Relaxed surfaces of Fe3Se4 (Fd-3m)

Miller indices refer to the conventional cell with roughly a = 10.4 Å. A slab's termination, or an adsorbate's site, needn't be the most stable one. Unless it was free, the lattice is the bulk crystal's, which may come from another functional.

A (111) slab (12 Fe and 16 Se atoms, net moment 13.3 μB), relaxed in RPBE with the first 19 atoms held:
28
Lattice="7.3934 0 0 -3.6967 6.4029 0 0 0 25.4588" pbc="T T F"
Se 1.848 1.017 6.632
Se -0.044 4.294 6.632
Se 3.74 4.294 6.632
Se 5.545 1.067 6.733
Fe 1.848 3.201 7.568
Fe -1.848 3.248 7.998
Fe -3.657 6.38 7.998
Fe -0.04 6.38 7.998
Se -1.848 5.336 9.5
Se -0.076 2.09 9.562
Se 3.773 2.09 9.562
Se 1.848 5.424 9.562
Fe 1.848 3.201 10.348
Fe 5.545 1.067 11.102
Fe -1.848 5.336 11.857
Se 3.773 0.044 12.642
Se 7.317 0.044 12.642
Se 5.545 3.113 12.642
Se 1.848 3.201 12.705
Fe -0.025 2.12 14.185
Fe 3.721 2.12 14.185
Fe 1.848 5.364 14.185
Se 1.848 0.99 15.573
Se 5.545 1.067 15.572
Se -0.067 4.307 15.573
Se 3.763 4.307 15.573
Fe 1.848 3.201 16.187
Fe -1.848 5.336 16.562

A (111) slab with H added as an adsorbate (12 Fe, 1 H and 16 Se atoms, net moment 12.3 μB), relaxed in RPBE with the first 20 atoms held:
29
Lattice="7.3934 0 0 -3.6967 6.4029 0 0 0 25.4588" pbc="T T F"
Fe -1.848 5.336 6.452
Fe 1.848 3.201 6.695
Se 1.848 1.012 7.399
Se -0.048 4.296 7.399
Se 3.745 4.296 7.399
Se 5.545 1.067 7.464
Fe 0 2.134 8.838
Fe 3.697 2.134 8.838
Fe 1.848 5.336 8.838
Se 3.773 0.044 10.316
Se 7.317 0.044 10.316
Se 5.545 3.113 10.316
Se 1.848 3.201 10.254
Fe -1.848 5.336 11.102
Fe 5.545 1.067 11.857
Fe 1.848 3.201 12.611
Se -0.076 2.09 13.397
Se 3.773 2.09 13.397
Se 1.848 5.424 13.397
Se -1.848 5.336 13.459
Fe -1.85 3.437 14.99
Fe -3.492 6.285 14.989
Fe -0.205 6.287 14.99
Fe 1.848 3.202 15.37
Se 5.545 1.067 16.029
Se 1.848 1.036 16.398
Se -0.029 4.285 16.396
Se 3.723 4.285 16.398
H 5.542 1.069 17.523

A (111) slab with H added as an adsorbate (12 Fe, 1 H and 16 Se atoms, net moment 13.4 μB), relaxed in RPBE with the first 19 atoms held:
29
Lattice="7.3934 0 0 -3.6967 6.4029 0 0 0 25.4588" pbc="T T F"
Se 1.848 1.017 6.632
Se -0.044 4.294 6.632
Se 3.74 4.294 6.632
Se 5.545 1.067 6.733
Fe 1.848 3.201 7.568
Fe -1.848 3.248 7.998
Fe -3.657 6.38 7.998
Fe -0.04 6.38 7.998
Se -1.848 5.336 9.5
Se -0.076 2.09 9.562
Se 3.773 2.09 9.562
Se 1.848 5.424 9.562
Fe 1.848 3.201 10.348
Fe 5.545 1.067 11.102
Fe -1.848 5.336 11.857
Se 3.773 0.044 12.642
Se 7.317 0.044 12.642
Se 5.545 3.113 12.642
Se 1.848 3.201 12.705
Fe -0.055 2.102 14.108
Fe 3.752 2.103 14.111
Fe 1.849 5.4 14.11
Se 5.546 1.068 15.525
Se 1.85 1.113 15.597
Se 0.043 4.246 15.598
Se 3.661 4.248 15.595
Fe -1.845 5.336 16.296
Fe 1.855 3.202 16.764
H 1.874 3.207 18.368

A (111) slab (12 Fe and 16 Se atoms, net moment 13.4 μB), relaxed in RPBE with the first 20 atoms held:
28
Lattice="7.3934 0 0 -3.6967 6.4029 0 0 0 25.4588" pbc="T T F"
Fe -1.848 5.336 6.452
Fe 1.848 3.201 6.695
Se 1.848 1.012 7.399
Se -0.048 4.296 7.399
Se 3.745 4.296 7.399
Se 5.545 1.067 7.464
Fe 0 2.134 8.838
Fe 3.697 2.134 8.838
Fe 1.848 5.336 8.838
Se 3.773 0.044 10.316
Se 7.317 0.044 10.316
Se 5.545 3.113 10.316
Se 1.848 3.201 10.254
Fe -1.848 5.336 11.102
Fe 5.545 1.067 11.857
Fe 1.848 3.201 12.611
Se -0.076 2.09 13.397
Se 3.773 2.09 13.397
Se 1.848 5.424 13.397
Se -1.848 5.336 13.459
Fe -3.661 6.382 14.949
Fe -1.85 3.245 14.963
Fe -0.039 6.383 14.963
Fe 1.821 3.217 15.39
Se 5.545 1.067 16.233
Se 1.84 1.025 16.315
Se -0.063 4.305 16.342
Se 3.729 4.297 16.315
